Relaxed structures from a DFT study of CpH adsorbed on bare Ru(0001)

They can include metastable forms and reference structures, such as a clean host or a free molecule. Learned potentials proposed many of the starting structures, and made any amorphous part.

A slab (C5H6Ru64), relaxed in r2SCAN+rVV10 with the first 32 atoms held:
75
Lattice="10.788 0 0 -5.394 9.3427 0 0 0 27" pbc="T T F"
Ru 0 1.557 5
Ru 2.697 1.557 5
Ru 5.394 1.557 5
Ru 8.091 1.557 5
Ru -1.349 3.893 5
Ru 1.349 3.893 5
Ru 4.045 3.893 5
Ru 6.743 3.893 5
Ru -2.697 6.229 5
Ru 0 6.229 5
Ru 2.697 6.229 5
Ru 5.394 6.229 5
Ru -4.045 8.564 5
Ru -1.349 8.564 5
Ru 1.349 8.564 5
Ru 4.045 8.564 5
Ru 1.349 0.779 7.126
Ru 4.045 0.779 7.126
Ru 6.743 0.779 7.126
Ru 9.44 0.779 7.126
Ru 0 3.114 7.126
Ru 2.697 3.114 7.126
Ru 5.394 3.114 7.126
Ru 8.091 3.114 7.126
Ru -1.349 5.45 7.126
Ru 1.349 5.45 7.126
Ru 4.045 5.45 7.126
Ru 6.743 5.45 7.126
Ru -2.697 7.786 7.126
Ru 0 7.786 7.126
Ru 2.697 7.786 7.126
Ru 5.394 7.786 7.126
Ru 2.705 1.543 9.249
Ru 0.012 1.552 9.244
Ru 5.4 1.553 9.243
Ru 2.706 6.225 9.239
Ru -4.033 8.56 9.22
Ru -1.348 8.561 9.22
Ru 1.352 8.569 9.237
Ru 4.057 8.568 9.236
Ru 8.1 1.553 9.255
Ru -1.338 3.894 9.257
Ru 1.355 3.896 9.25
Ru 4.055 3.894 9.251
Ru 6.75 3.895 9.257
Ru -2.689 6.227 9.259
Ru 0.013 6.226 9.251
Ru 5.398 6.227 9.251
Ru 6.776 0.773 11.289
Ru 9.416 0.773 11.29
Ru -0.028 3.126 11.285
Ru 2.702 3.145 11.303
Ru 5.433 3.131 11.286
Ru 8.098 3.118 11.295
Ru -1.339 5.453 11.296
Ru 1.342 5.48 11.291
Ru 4.059 5.481 11.29
Ru 6.745 5.452 11.296
Ru -2.694 7.79 11.285
Ru 0.023 7.781 11.277
Ru 2.699 7.788 11.294
Ru 5.377 7.78 11.28
Ru 1.341 0.804 11.415
Ru 4.068 0.808 11.414
H 2.688 3.307 13.248
C 1.983 0.034 13.441
C 3.456 0.047 13.443
C 1.508 1.387 13.501
C 3.905 1.409 13.497
C 2.699 2.288 13.761
H -3.976 8.528 13.806
H -1.358 8.551 13.809
H 4.858 1.666 13.945
H 0.554 1.625 13.955
H 2.699 2.641 14.805

A slab (C5H6Ru64), relaxed in rev-vdW-DF2 with the first 32 atoms held:
75
Lattice="10.8452 0 0 -5.4226 9.3922 0 0 0 27.1431" pbc="T T F"
Ru 0 1.565 5.026
Ru 2.711 1.565 5.026
Ru 5.423 1.565 5.026
Ru 8.134 1.565 5.026
Ru -1.356 3.914 5.026
Ru 1.356 3.914 5.026
Ru 4.066 3.914 5.026
Ru 6.779 3.914 5.026
Ru -2.711 6.262 5.026
Ru 0 6.262 5.026
Ru 2.711 6.262 5.026
Ru 5.423 6.262 5.026
Ru -4.066 8.609 5.026
Ru -1.356 8.609 5.026
Ru 1.356 8.609 5.026
Ru 4.066 8.609 5.026
Ru 1.356 0.783 7.164
Ru 4.066 0.783 7.164
Ru 6.779 0.783 7.164
Ru 9.49 0.783 7.164
Ru 0 3.131 7.164
Ru 2.711 3.131 7.164
Ru 5.423 3.131 7.164
Ru 8.134 3.131 7.164
Ru -1.356 5.479 7.164
Ru 1.356 5.479 7.164
Ru 4.066 5.479 7.164
Ru 6.779 5.479 7.164
Ru -2.711 7.827 7.164
Ru 0 7.827 7.164
Ru 2.711 7.827 7.164
Ru 5.423 7.827 7.164
Ru 0.011 1.561 9.293
Ru 2.718 1.552 9.297
Ru 5.427 1.562 9.291
Ru 8.141 1.562 9.302
Ru -1.346 3.915 9.304
Ru 1.36 3.916 9.298
Ru 4.076 3.915 9.299
Ru 6.783 3.916 9.303
Ru -2.704 6.261 9.306
Ru 0.011 6.26 9.298
Ru 2.718 6.259 9.287
Ru 5.425 6.261 9.298
Ru -4.056 8.606 9.27
Ru -1.356 8.608 9.27
Ru 1.358 8.615 9.285
Ru 4.077 8.613 9.283
Ru -0.03 3.143 11.346
Ru 5.461 3.148 11.347
Ru -2.709 7.828 11.346
Ru 0.022 7.822 11.339
Ru 5.403 7.821 11.341
Ru 6.81 0.776 11.35
Ru 9.468 0.776 11.352
Ru 8.139 3.134 11.356
Ru 2.714 3.163 11.363
Ru -1.347 5.483 11.357
Ru 1.35 5.508 11.352
Ru 4.078 5.508 11.352
Ru 6.779 5.481 11.356
Ru 2.713 7.831 11.355
Ru 1.348 0.805 11.473
Ru 4.09 0.814 11.471
H 2.667 3.325 13.301
C 2.02 0.024 13.509
C 3.497 0.062 13.513
C 1.52 1.374 13.569
C 3.923 1.436 13.561
C 2.699 2.297 13.821
H -3.959 8.553 13.879
H -1.328 8.622 13.886
H 0.557 1.597 14.031
H 4.878 1.717 14.008
H 2.696 2.665 14.87

A slab (C5H6Ru64), relaxed in vdW-DF2 with the first 32 atoms held:
75
Lattice="11.1785 0 0 -5.5893 9.6809 0 0 0 27.9774" pbc="T T F"
Ru 0 1.613 5.181
Ru 2.795 1.613 5.181
Ru 5.589 1.613 5.181
Ru 8.384 1.613 5.181
Ru -1.398 4.034 5.181
Ru 1.398 4.034 5.181
Ru 4.191 4.034 5.181
Ru 6.987 4.034 5.181
Ru -2.795 6.455 5.181
Ru 0 6.455 5.181
Ru 2.795 6.455 5.181
Ru 5.589 6.455 5.181
Ru -4.191 8.874 5.181
Ru -1.398 8.874 5.181
Ru 1.398 8.874 5.181
Ru 4.191 8.874 5.181
Ru 1.398 0.807 7.384
Ru 4.191 0.807 7.384
Ru 6.987 0.807 7.384
Ru 9.782 0.807 7.384
Ru 0 3.227 7.384
Ru 2.795 3.227 7.384
Ru 5.589 3.227 7.384
Ru 8.384 3.227 7.384
Ru -1.398 5.647 7.384
Ru 1.398 5.647 7.384
Ru 4.191 5.647 7.384
Ru 6.987 5.647 7.384
Ru -2.795 8.068 7.384
Ru 0 8.068 7.384
Ru 2.795 8.068 7.384
Ru 5.589 8.068 7.384
Ru 0.016 1.605 9.59
Ru 2.801 1.596 9.598
Ru 5.585 1.604 9.591
Ru 8.39 1.611 9.588
Ru -1.387 4.036 9.585
Ru 1.401 4.037 9.58
Ru 4.201 4.035 9.581
Ru 6.99 4.035 9.584
Ru -2.788 6.448 9.586
Ru 0.01 6.453 9.578
Ru 2.801 6.454 9.57
Ru 5.592 6.455 9.579
Ru -4.181 8.878 9.556
Ru -1.399 8.877 9.555
Ru 1.401 8.88 9.569
Ru 4.201 8.88 9.567
Ru 7.016 0.797 11.7
Ru 9.755 0.797 11.7
Ru -0.027 3.246 11.688
Ru 5.624 3.25 11.691
Ru 8.389 3.234 11.7
Ru 2.801 3.284 11.684
Ru 6.985 5.649 11.699
Ru -1.388 5.651 11.701
Ru 1.391 5.675 11.697
Ru 4.202 5.675 11.695
Ru -2.791 8.043 11.672
Ru 0.026 8.065 11.68
Ru 2.796 8.073 11.7
Ru 5.571 8.063 11.684
Ru 1.386 0.847 11.868
Ru 4.207 0.833 11.864
H 2.841 3.253 13.908
C 2.014 0.045 14.037
C 3.486 0.006 14.036
C 3.993 1.334 14.105
C 1.584 1.399 14.102
H -1.544 8.799 14.292
H -4.179 8.871 14.301
C 2.812 2.265 14.41
H 4.974 1.552 14.503
H 0.614 1.677 14.491
H 2.817 2.525 15.482
